Relaxed structures from a DFT study of an adlayer of PhMe on Mo(110)

They can include metastable forms and reference structures, such as a clean host or a free molecule. Learned potentials proposed many of the starting structures, and made any amorphous part.

A slab (C28H32Mo100), relaxed in rev-vdW-DF2 with the first 50 atoms held:
160
Lattice="13.6343 0 0 -4.5448 12.8545 0 0 0 25" pbc="T T F"
Mo 0 0 6
Mo 2.727 0 6
Mo 5.454 0 6
Mo 8.181 0 6
Mo 10.907 0 6
Mo -0.909 2.571 6
Mo 1.818 2.571 6
Mo 4.545 2.571 6
Mo 7.272 2.571 6
Mo 9.998 2.571 6
Mo -1.818 5.142 6
Mo 0.909 5.142 6
Mo 3.636 5.142 6
Mo 6.363 5.142 6
Mo 9.089 5.142 6
Mo -2.727 7.713 6
Mo 0 7.713 6
Mo 2.727 7.713 6
Mo 5.454 7.713 6
Mo 8.181 7.713 6
Mo -3.636 10.284 6
Mo -0.909 10.284 6
Mo 1.818 10.284 6
Mo 4.545 10.284 6
Mo 7.272 10.284 6
Mo 0.909 1.286 8.226
Mo 3.636 1.286 8.226
Mo 6.363 1.286 8.226
Mo 9.089 1.286 8.226
Mo 11.816 1.286 8.226
Mo 0 3.856 8.226
Mo 2.727 3.856 8.226
Mo 5.454 3.856 8.226
Mo 8.181 3.856 8.226
Mo 10.907 3.856 8.226
Mo -0.909 6.427 8.226
Mo 1.818 6.427 8.226
Mo 4.545 6.427 8.226
Mo 7.272 6.427 8.226
Mo 9.999 6.427 8.226
Mo -1.818 8.998 8.226
Mo 0.909 8.998 8.226
Mo 3.636 8.998 8.226
Mo 6.363 8.998 8.226
Mo 9.089 8.998 8.226
Mo -2.727 11.569 8.226
Mo 0 11.569 8.226
Mo 2.727 11.569 8.226
Mo 5.454 11.569 8.226
Mo 8.181 11.569 8.226
Mo 8.178 0.002 10.435
Mo 1.82 2.569 10.435
Mo 9.998 2.582 10.431
Mo 3.635 5.13 10.435
Mo 11.82 5.126 10.447
Mo -0.009 7.715 10.43
Mo 5.463 7.711 10.43
Mo 1.819 10.296 10.435
Mo 7.268 10.3 10.447
Mo 9.09 12.844 10.431
Mo 2.707 0.004 10.453
Mo 10.895 0.016 10.47
Mo -0.897 2.555 10.47
Mo 4.546 2.576 10.466
Mo 7.292 2.567 10.453
Mo 0.913 5.139 10.475
Mo 6.337 5.146 10.45
Mo 9.07 5.163 10.482
Mo -2.714 7.687 10.456
Mo 2.727 7.713 10.466
Mo 8.167 7.738 10.456
Mo -3.616 10.262 10.482
Mo -0.884 10.28 10.45
Mo 4.54 10.287 10.475
Mo 0.908 12.85 10.466
Mo 11.816 1.286 12.531
Mo 3.637 1.267 12.637
Mo 6.362 1.304 12.637
Mo -0.012 3.845 12.648
Mo 5.514 3.867 12.563
Mo 8.21 3.886 12.555
Mo 10.918 3.851 12.575
Mo 1.832 6.429 12.55
Mo 10.019 6.444 12.571
Mo 3.622 8.996 12.55
Mo 9.069 8.982 12.571
Mo -2.756 11.54 12.555
Mo -0.06 11.558 12.563
Mo 5.465 11.58 12.648
Mo 8.169 11.575 12.575
Mo 0.895 1.259 12.725
Mo 9.103 1.312 12.725
Mo 2.731 3.854 12.703
Mo -0.908 6.445 12.71
Mo 4.549 6.442 12.669
Mo 0.904 8.983 12.668
Mo 6.362 8.981 12.71
Mo 2.722 11.571 12.703
Mo 7.284 6.404 12.761
Mo -1.831 9.022 12.761
C 0.676 7.26 14.634
C 4.777 8.165 14.635
C 0.403 2.679 14.748
C 5.05 12.746 14.748
C 6.754 0.25 14.778
C 2.353 1.169 14.784
C 7.645 1.402 14.784
C 3.244 2.321 14.778
C 1.29 3.84 14.767
C 5.754 5.892 14.753
C 4.583 6.734 14.843
C -1.776 7.54 14.847
C 7.229 7.887 14.846
C 0.871 8.691 14.843
C -0.3 9.534 14.753
C 4.162 11.586 14.767
C 9.075 1.234 14.94
C 0.922 1.337 14.94
C 2.713 3.655 14.914
C 7.116 6.43 14.923
H 1.55 6.641 14.909
C -0.635 6.667 14.887
H 3.903 8.784 14.909
C 6.088 8.759 14.886
C -1.662 8.996 14.923
C 2.739 11.77 14.913
H 2.762 0.219 15.141
H 5.729 0.397 15.133
H 4.269 2.174 15.134
H 7.236 2.351 15.141
H -0.617 2.835 15.116
H 5.639 4.847 15.086
H -0.184 10.579 15.086
H 6.07 12.59 15.116
H 0.888 4.759 15.185
H 10.908 7.125 15.205
H 8.179 8.301 15.204
H 4.565 10.666 15.185
H -0.735 5.713 15.407
H 3.7 6.387 15.382
H 1.754 9.037 15.382
H 6.188 9.713 15.407
H 3.297 4.403 15.45
H 2.156 11.022 15.45
H 12.696 0.493 15.627
H 10.936 2.076 15.631
H 9.599 3.238 15.579
H -4.144 12.187 15.581
H 7.974 4.603 15.677
H 9.095 5.978 15.699
H 9.994 9.45 15.699
H -2.519 10.824 15.676
C 0.143 0.378 15.804
C 9.854 2.192 15.805
C 8.044 5.688 15.853
C -2.589 9.74 15.853
H 0.336 0.566 16.878
H 9.658 2.007 16.878
H 7.78 5.88 16.912
H -2.326 9.548 16.912

A slab (C28H32Mo100), relaxed in rev-vdW-DF2 with the first 50 atoms held:
160
Lattice="13.6343 0 0 -4.5448 12.8545 0 0 0 25" pbc="T T F"
Mo 0 0 6
Mo 2.727 0 6
Mo 5.454 0 6
Mo 8.181 0 6
Mo 10.907 0 6
Mo -0.909 2.571 6
Mo 1.818 2.571 6
Mo 4.545 2.571 6
Mo 7.272 2.571 6
Mo 9.998 2.571 6
Mo -1.818 5.142 6
Mo 0.909 5.142 6
Mo 3.636 5.142 6
Mo 6.363 5.142 6
Mo 9.089 5.142 6
Mo -2.727 7.713 6
Mo 0 7.713 6
Mo 2.727 7.713 6
Mo 5.454 7.713 6
Mo 8.181 7.713 6
Mo -3.636 10.284 6
Mo -0.909 10.284 6
Mo 1.818 10.284 6
Mo 4.545 10.284 6
Mo 7.272 10.284 6
Mo 0.909 1.286 8.226
Mo 3.636 1.286 8.226
Mo 6.363 1.286 8.226
Mo 9.089 1.286 8.226
Mo 11.816 1.286 8.226
Mo 0 3.856 8.226
Mo 2.727 3.856 8.226
Mo 5.454 3.856 8.226
Mo 8.181 3.856 8.226
Mo 10.907 3.856 8.226
Mo -0.909 6.427 8.226
Mo 1.818 6.427 8.226
Mo 4.545 6.427 8.226
Mo 7.272 6.427 8.226
Mo 9.999 6.427 8.226
Mo -1.818 8.998 8.226
Mo 0.909 8.998 8.226
Mo 3.636 8.998 8.226
Mo 6.363 8.998 8.226
Mo 9.089 8.998 8.226
Mo -2.727 11.569 8.226
Mo 0 11.569 8.226
Mo 2.727 11.569 8.226
Mo 5.454 11.569 8.226
Mo 8.181 11.569 8.226
Mo 2.724 0.007 10.433
Mo 8.181 0 10.437
Mo 10.005 2.571 10.431
Mo 6.333 5.146 10.441
Mo 11.811 5.12 10.425
Mo 0.016 7.714 10.439
Mo 5.459 7.703 10.429
Mo 8.169 7.741 10.448
Mo 1.831 10.282 10.438
Mo 9.987 10.28 10.441
Mo -4.53 12.832 10.449
Mo 10.902 0.018 10.459
Mo -0.878 2.555 10.48
Mo 1.845 2.569 10.46
Mo 4.56 2.573 10.46
Mo 7.279 2.567 10.461
Mo 0.891 5.146 10.467
Mo 3.613 5.141 10.479
Mo 9.067 5.154 10.46
Mo -2.717 7.71 10.454
Mo 2.732 7.716 10.475
Mo -0.899 10.278 10.475
Mo 4.546 10.283 10.481
Mo 7.268 10.303 10.457
Mo 0.91 12.848 10.475
Mo 8.196 3.872 12.533
Mo 6.361 1.279 12.641
Mo 11.831 1.332 12.552
Mo 2.714 3.844 12.578
Mo -0.012 3.885 12.596
Mo 5.477 3.854 12.594
Mo 10.904 3.851 12.565
Mo 10.013 6.386 12.555
Mo -1.883 8.986 12.575
Mo 3.651 9.005 12.567
Mo 9.114 8.96 12.587
Mo -0.004 11.521 12.557
Mo 5.489 11.614 12.649
Mo 8.179 11.607 12.583
Mo 3.613 1.277 12.701
Mo 9.09 1.321 12.721
Mo -0.958 6.42 12.676
Mo 1.846 6.401 12.732
Mo 4.581 6.443 12.698
Mo 7.306 6.4 12.707
Mo 0.906 8.938 12.699
Mo 6.382 8.998 12.682
Mo -2.713 11.564 12.682
Mo 2.735 11.55 12.715
Mo 0.885 1.298 12.759
C -0.868 8.036 14.584
C 4.994 8.285 14.63
C -1.216 12.315 14.649
C 7.562 1.314 14.739
C 7.447 8.008 14.698
C -3.681 12.523 14.721
C 9.665 0.037 14.783
C 6.789 0.076 14.773
C 2.285 1.704 14.834
C 0.075 5.772 14.758
H -1.748 8.674 14.833
C 6.308 8.884 14.848
C 4.357 11.651 14.788
C 3.479 0.899 14.874
C 0.937 1.133 14.915
C 9 1.315 14.932
H 5.164 3.94 14.927
C 1.417 6.335 14.917
C -1.097 6.611 14.855
C 7.293 6.565 14.9
C 4.803 6.848 14.884
C 0.435 8.647 14.88
H 4.147 8.921 14.938
C -2.511 11.682 14.858
H -0.347 11.686 14.924
C 2.922 11.67 14.929
C 5.963 6.007 14.955
C 1.556 7.767 14.973
H 8.429 8.424 14.989
H 8.995 12.076 15.043
H 7.054 2.216 15.092
H -0.045 4.727 15.085
H 6.151 12.842 15.149
H 5.784 0.13 15.18
H 2.375 2.737 15.199
H 4.857 10.77 15.185
H 10.428 6.708 15.325
H 4.338 1.29 15.422
H 2.168 5.715 15.413
H 8.103 6.012 15.381
H 3.925 6.529 15.448
H 2.474 8.163 15.403
H 0.47 9.604 15.407
H 6.438 9.826 15.381
H -2.585 10.726 15.379
C 5.804 4.625 15.54
H 2.423 10.857 15.459
H 10.694 2.495 15.581
H 9.153 3.372 15.568
H 11.163 5.098 15.562
H 12.567 1.384 15.673
H 6.779 4.146 15.694
C 11.342 6.18 15.662
C 9.617 2.395 15.784
H -0.064 2.841 15.806
C -0.047 1.744 15.88
H 5.288 4.685 16.516
H -2.152 6.411 16.737
H 0.205 1.474 16.925
H 9.482 2.177 16.861

A slab (C28H32Mo100), relaxed in rev-vdW-DF2 with the first 50 atoms held:
160
Lattice="13.6343 0 0 -4.5448 12.8545 0 0 0 25" pbc="T T F"
Mo 0 0 6
Mo 2.727 0 6
Mo 5.454 0 6
Mo 8.181 0 6
Mo 10.907 0 6
Mo -0.909 2.571 6
Mo 1.818 2.571 6
Mo 4.545 2.571 6
Mo 7.272 2.571 6
Mo 9.998 2.571 6
Mo -1.818 5.142 6
Mo 0.909 5.142 6
Mo 3.636 5.142 6
Mo 6.363 5.142 6
Mo 9.089 5.142 6
Mo -2.727 7.713 6
Mo 0 7.713 6
Mo 2.727 7.713 6
Mo 5.454 7.713 6
Mo 8.181 7.713 6
Mo -3.636 10.284 6
Mo -0.909 10.284 6
Mo 1.818 10.284 6
Mo 4.545 10.284 6
Mo 7.272 10.284 6
Mo 0.909 1.286 8.226
Mo 3.636 1.286 8.226
Mo 6.363 1.286 8.226
Mo 9.089 1.286 8.226
Mo 11.816 1.286 8.226
Mo 0 3.856 8.226
Mo 2.727 3.856 8.226
Mo 5.454 3.856 8.226
Mo 8.181 3.856 8.226
Mo 10.907 3.856 8.226
Mo -0.909 6.427 8.226
Mo 1.818 6.427 8.226
Mo 4.545 6.427 8.226
Mo 7.272 6.427 8.226
Mo 9.999 6.427 8.226
Mo -1.818 8.998 8.226
Mo 0.909 8.998 8.226
Mo 3.636 8.998 8.226
Mo 6.363 8.998 8.226
Mo 9.089 8.998 8.226
Mo -2.727 11.569 8.226
Mo 0 11.569 8.226
Mo 2.727 11.569 8.226
Mo 5.454 11.569 8.226
Mo 8.181 11.569 8.226
Mo -0.001 0.011 10.447
Mo 8.184 0.009 10.431
Mo 1.819 2.55 10.428
Mo 10.002 2.573 10.43
Mo -1.814 5.147 10.436
Mo 3.648 5.142 10.434
Mo -0.012 7.708 10.434
Mo 5.464 7.703 10.431
Mo 1.814 10.285 10.435
Mo 7.282 10.279 10.431
Mo 10.904 0.002 10.476
Mo 4.522 2.575 10.454
Mo 7.261 2.57 10.482
Mo 12.718 2.586 10.464
Mo 0.919 5.133 10.467
Mo 9.108 5.137 10.456
Mo 6.366 5.151 10.463
Mo 2.732 7.709 10.472
Mo 8.156 7.713 10.452
Mo 10.881 7.733 10.483
Mo -3.646 10.309 10.457
Mo -0.897 10.264 10.461
Mo 4.547 10.28 10.466
Mo -1.79 12.832 10.491
Mo 0.93 12.85 10.462
Mo 0.903 1.298 12.565
Mo 3.636 1.296 12.595
Mo 6.326 1.264 12.556
Mo 11.843 1.308 12.649
Mo 0.025 3.853 12.553
Mo 8.183 3.851 12.636
Mo -0.888 6.418 12.577
Mo 1.758 6.429 12.582
Mo 7.307 6.429 12.572
Mo 10.026 6.452 12.554
Mo -1.795 9.008 12.572
Mo 3.65 8.962 12.559
Mo -2.738 11.564 12.584
Mo 5.44 11.56 12.552
Mo 9.106 1.271 12.704
Mo 2.721 3.855 12.684
Mo 5.484 3.856 12.75
Mo 10.915 3.886 12.723
Mo 4.529 6.395 12.687
Mo 0.921 9.001 12.703
Mo 6.368 9.008 12.674
Mo 8.186 11.548 12.7
Mo 2.719 11.551 12.669
Mo 9.102 8.964 12.764
Mo -0.008 11.586 12.784
C 2.852 5.509 14.602
C 2.492 9.734 14.63
C 6.607 10.756 14.643
C 8.586 2.698 14.745
C 9.403 3.907 14.749
C 10.635 1.323 14.766
C 11.451 2.534 14.761
C 3.899 3.287 14.755
C 7.588 8.49 14.773
C 0.044 10.006 14.83
C 9.067 10.481 14.809
C 2.686 11.166 14.848
C 1.516 12.007 14.818
C 9.203 1.408 14.909
C 10.839 3.838 14.937
C 5.221 3.893 14.915
C 2.69 4.072 14.859
C 5.304 5.341 14.899
H 1.954 6.11 14.867
C 4.136 6.168 14.87
C 8.951 9.024 14.923
C 1.189 9.139 14.888
H 3.362 9.099 14.887
C 6.414 9.325 14.854
C 7.922 11.348 14.876
H 5.739 11.384 14.92
C 0.154 11.467 14.95
H 3.82 2.243 15.089
H 12.473 2.442 15.142
H 7.561 2.781 15.1
H 8.931 4.827 15.112
H 7.481 7.452 15.119
H 6.181 0.186 15.173
H 11.092 0.425 15.173
H -0.909 9.586 15.176
H -3.618 10.899 15.165
H 6.232 5.774 15.284
H 0.609 4.036 15.421
H 4.151 7.124 15.397
H 1.106 8.168 15.378
H 5.532 8.966 15.388
H 3.579 11.505 15.376
H 8.037 12.297 15.402
H 8.667 0.628 15.45
H 5.953 3.347 15.516
H 1.448 2.476 15.61
H -1.05 4.92 15.623
H 11.096 5.861 15.635
C 1.561 3.568 15.715
H -2.712 8.534 15.706
H -1.829 11.852 15.747
H 3.807 0.39 15.814
C 11.505 4.86 15.82
H 9.726 7.227 15.807
C 9.86 8.315 15.894
C -0.784 12.151 15.918
H 1.736 3.8 16.784
H 11.359 4.614 16.889
H 9.623 8.602 16.937
H -0.519 11.898 16.963

A slab (C28H32Mo100), relaxed in rev-vdW-DF2 with the first 50 atoms held:
160
Lattice="13.6343 0 0 -4.5448 12.8545 0 0 0 25" pbc="T T F"
Mo 0 0 6
Mo 2.727 0 6
Mo 5.454 0 6
Mo 8.181 0 6
Mo 10.907 0 6
Mo -0.909 2.571 6
Mo 1.818 2.571 6
Mo 4.545 2.571 6
Mo 7.272 2.571 6
Mo 9.998 2.571 6
Mo -1.818 5.142 6
Mo 0.909 5.142 6
Mo 3.636 5.142 6
Mo 6.363 5.142 6
Mo 9.089 5.142 6
Mo -2.727 7.713 6
Mo 0 7.713 6
Mo 2.727 7.713 6
Mo 5.454 7.713 6
Mo 8.181 7.713 6
Mo -3.636 10.284 6
Mo -0.909 10.284 6
Mo 1.818 10.284 6
Mo 4.545 10.284 6
Mo 7.272 10.284 6
Mo 0.909 1.286 8.226
Mo 3.636 1.286 8.226
Mo 6.363 1.286 8.226
Mo 9.089 1.286 8.226
Mo 11.816 1.286 8.226
Mo 0 3.856 8.226
Mo 2.727 3.856 8.226
Mo 5.454 3.856 8.226
Mo 8.181 3.856 8.226
Mo 10.907 3.856 8.226
Mo -0.909 6.427 8.226
Mo 1.818 6.427 8.226
Mo 4.545 6.427 8.226
Mo 7.272 6.427 8.226
Mo 9.999 6.427 8.226
Mo -1.818 8.998 8.226
Mo 0.909 8.998 8.226
Mo 3.636 8.998 8.226
Mo 6.363 8.998 8.226
Mo 9.089 8.998 8.226
Mo -2.727 11.569 8.226
Mo 0 11.569 8.226
Mo 2.727 11.569 8.226
Mo 5.454 11.569 8.226
Mo 8.181 11.569 8.226
Mo -0.002 0.011 10.447
Mo 8.184 0.008 10.431
Mo 1.818 2.55 10.427
Mo 10.002 2.573 10.43
Mo -1.815 5.147 10.436
Mo 3.648 5.142 10.434
Mo -0.013 7.707 10.434
Mo 5.464 7.702 10.431
Mo 1.814 10.285 10.435
Mo 7.282 10.279 10.431
Mo 10.905 0.001 10.476
Mo 4.522 2.574 10.454
Mo 7.261 2.569 10.481
Mo 12.717 2.586 10.464
Mo 0.919 5.133 10.467
Mo 9.107 5.136 10.457
Mo 6.366 5.151 10.463
Mo 2.733 7.708 10.473
Mo 8.156 7.713 10.453
Mo 10.881 7.733 10.483
Mo -0.898 10.264 10.461
Mo 4.547 10.28 10.465
Mo 9.988 10.309 10.458
Mo -1.79 12.832 10.492
Mo 0.93 12.85 10.462
Mo 0.902 1.298 12.564
Mo 3.635 1.296 12.596
Mo 6.327 1.263 12.556
Mo 11.844 1.309 12.649
Mo 8.182 3.849 12.635
Mo 0.025 3.853 12.554
Mo -0.889 6.418 12.577
Mo 1.759 6.43 12.58
Mo 7.307 6.429 12.571
Mo 10.025 6.452 12.555
Mo -1.796 9.008 12.572
Mo 3.649 8.961 12.56
Mo -2.738 11.564 12.584
Mo 5.44 11.56 12.552
Mo 9.107 1.269 12.703
Mo 2.719 3.854 12.68
Mo 5.485 3.853 12.747
Mo 10.913 3.887 12.724
Mo 4.529 6.391 12.691
Mo 0.919 9 12.702
Mo 6.367 9.006 12.672
Mo 8.185 11.548 12.7
Mo 2.719 11.55 12.668
Mo 9.1 8.963 12.767
Mo -0.007 11.586 12.785
C 2.866 5.519 14.598
C 2.484 9.719 14.632
C 6.609 10.767 14.642
C 8.583 2.686 14.744
C 3.887 3.283 14.749
C 9.393 3.9 14.748
C 10.64 1.323 14.766
C 11.449 2.539 14.761
C 7.58 8.496 14.775
C 0.036 10.006 14.825
C 9.067 10.482 14.811
C 2.685 11.15 14.849
C 1.52 11.997 14.822
C 9.208 1.4 14.908
C 10.829 3.84 14.938
C 5.216 3.875 14.913
C 2.687 4.083 14.855
C 5.315 5.322 14.9
H 1.974 6.129 14.864
C 4.156 6.163 14.873
C 8.946 9.026 14.926
C 1.177 9.132 14.887
H 3.349 9.078 14.889
C 6.411 9.336 14.852
H 5.743 11.398 14.917
C 7.926 11.353 14.877
C 0.155 11.466 14.951
H 3.796 2.24 15.085
H 12.471 2.453 15.143
H 7.557 2.762 15.1
H 8.915 4.817 15.111
H 7.468 7.46 15.123
H 6.191 0.175 15.179
H 11.102 0.429 15.174
H -0.92 9.59 15.169
H -3.616 10.897 15.166
H 6.248 5.743 15.285
H 8.676 0.616 15.448
H 0.607 4.081 15.414
H 4.182 7.117 15.404
H 1.086 8.161 15.375
H 5.526 8.983 15.384
H 3.582 11.484 15.374
H 8.045 12.303 15.399
H 5.942 3.32 15.51
H 1.419 2.507 15.609
H -1.068 4.919 15.643
H 11.079 5.864 15.636
C 1.551 3.597 15.711
H -2.72 8.526 15.711
H -1.827 11.874 15.742
H 3.832 0.393 15.828
C 11.485 4.862 15.827
H 9.709 7.227 15.818
C 9.85 8.315 15.9
C -0.778 12.154 15.921
H 1.727 3.83 16.78
H 11.326 4.617 16.895
H 9.616 8.609 16.942
H -0.523 11.887 16.965

A slab (C35H40Mo100), relaxed in rev-vdW-DF2 with the first 50 atoms held:
175
Lattice="13.6343 0 0 -4.5448 12.8545 0 0 0 25" pbc="T T F"
Mo 0 0 6
Mo 2.727 0 6
Mo 5.454 0 6
Mo 8.181 0 6
Mo 10.907 0 6
Mo -0.909 2.571 6
Mo 1.818 2.571 6
Mo 4.545 2.571 6
Mo 7.272 2.571 6
Mo 9.998 2.571 6
Mo -1.818 5.142 6
Mo 0.909 5.142 6
Mo 3.636 5.142 6
Mo 6.363 5.142 6
Mo 9.089 5.142 6
Mo -2.727 7.713 6
Mo 0 7.713 6
Mo 2.727 7.713 6
Mo 5.454 7.713 6
Mo 8.181 7.713 6
Mo -3.636 10.284 6
Mo -0.909 10.284 6
Mo 1.818 10.284 6
Mo 4.545 10.284 6
Mo 7.272 10.284 6
Mo 0.909 1.286 8.226
Mo 3.636 1.286 8.226
Mo 6.363 1.286 8.226
Mo 9.089 1.286 8.226
Mo 11.816 1.286 8.226
Mo 0 3.856 8.226
Mo 2.727 3.856 8.226
Mo 5.454 3.856 8.226
Mo 8.181 3.856 8.226
Mo 10.907 3.856 8.226
Mo -0.909 6.427 8.226
Mo 1.818 6.427 8.226
Mo 4.545 6.427 8.226
Mo 7.272 6.427 8.226
Mo 9.999 6.427 8.226
Mo -1.818 8.998 8.226
Mo 0.909 8.998 8.226
Mo 3.636 8.998 8.226
Mo 6.363 8.998 8.226
Mo 9.089 8.998 8.226
Mo -2.727 11.569 8.226
Mo 0 11.569 8.226
Mo 2.727 11.569 8.226
Mo 5.454 11.569 8.226
Mo 8.181 11.569 8.226
Mo 0.011 0.005 10.444
Mo 1.824 2.566 10.416
Mo 7.291 2.553 10.43
Mo 0.894 5.143 10.448
Mo 3.65 5.129 10.418
Mo -1.822 5.154 10.418
Mo 5.452 7.718 10.426
Mo 8.183 7.722 10.44
Mo 7.272 10.289 10.403
Mo 0.911 12.825 10.439
Mo 8.166 0.024 10.456
Mo 10.892 0.008 10.494
Mo -0.903 2.562 10.473
Mo 4.559 2.561 10.456
Mo 9.972 2.563 10.459
Mo 6.357 5.131 10.473
Mo 9.092 5.153 10.466
Mo -2.715 7.701 10.456
Mo -0.015 7.725 10.451
Mo 2.735 7.723 10.478
Mo -0.912 10.286 10.466
Mo 1.815 10.285 10.461
Mo 4.524 10.315 10.468
Mo 9.993 10.263 10.476
Mo -1.814 12.851 10.457
Mo 0.059 3.824 12.543
Mo 1.854 6.332 12.52
Mo 3.592 1.338 12.557
Mo 6.357 1.284 12.612
Mo 2.727 3.827 12.572
Mo 5.449 3.852 12.564
Mo 10.983 3.896 12.593
Mo 9.956 6.462 12.569
Mo 6.371 8.992 12.576
Mo 9.096 8.979 12.585
Mo 5.429 11.572 12.555
Mo 0.907 1.222 12.721
Mo 11.791 1.289 12.652
Mo 8.166 3.867 12.704
Mo -0.855 6.385 12.692
Mo 4.502 6.407 12.748
Mo 7.23 6.453 12.701
Mo -1.829 8.928 12.736
Mo 0.875 8.983 12.67
Mo 3.67 8.98 12.662
Mo -2.714 11.512 12.709
Mo 0.053 11.597 12.685
Mo 8.143 11.559 12.652
Mo 9.129 1.396 12.832
Mo 2.758 11.546 12.778
C 0.681 7.036 14.403
C 4.836 0.742 14.511
C 9.943 4.92 14.458
C 7.269 0.429 14.614
H 1.643 6.478 14.573
C 9.297 10.762 14.647
C 12.777 0.13 14.674
C 6.132 1.339 14.742
H 3.992 1.435 14.746
C 11.113 2.751 14.707
C 11.136 4.17 14.747
H 9.996 6.017 14.668
C 4.234 7.845 14.737
C 5.33 8.818 14.729
C -0.5 9.129 14.74
C 8.668 4.291 14.793
C 5.883 6.008 14.804
C 6.691 8.359 14.803
C 0.788 8.463 14.755
C 8.109 11.55 14.835
C 0.108 12.195 14.849
C -2.972 12.839 14.846
C 0.418 0.844 14.899
H 8.249 0.781 14.909
C 8.689 2.861 14.891
C 6.987 6.94 14.881
H 9.246 9.692 14.92
C -3.033 11.391 14.85
H 11.866 0.622 14.998
C 9.879 2.022 15.006
H -1.589 4.658 15.038
C 4.507 6.431 14.96
C -1.728 8.363 14.97
C 1.267 11.39 14.995
C 2.606 11.868 14.963
H 12.03 2.331 15.098
H 6.073 4.977 15.126
C -0.406 6.326 15.096
H 3.275 8.192 15.134
H 5.136 9.802 15.145
H -0.568 10.121 15.157
H 2.468 0.413 15.288
H 6.171 2.296 15.266
H 7.407 9.03 15.28
H 7.21 11.122 15.282
H 7.962 4.807 15.44
H 7.9 6.654 15.406
H -0.78 11.904 15.403
H 7.843 2.487 15.453
C -1.538 7.03 15.483
H 1.537 8.739 15.503
H -2.536 8.915 15.46
H 1.154 10.453 15.518
H -2.302 10.854 15.456
H 0.016 2.913 15.604
H 3.716 4.534 15.645
H -0.134 5.386 15.588
H 4.582 11.551 15.813
C 0.546 1.993 15.891
C 3.688 5.601 15.923
H 1.607 2.276 15.977
H 2.635 5.908 15.97
C 3.527 11.327 16.03
H 3.411 10.24 16.143
H 10.609 0.383 16.33
C 9.957 1.268 16.339
H 10.192 6.916 16.541
H 8.97 0.946 16.696
C 11.249 6.627 16.66
H 0.19 1.691 16.896
H 11.301 5.557 16.895
H 4.1 5.702 16.946
H 3.286 11.784 17.01
H 10.357 1.963 17.103
H -2.008 7.184 17.536
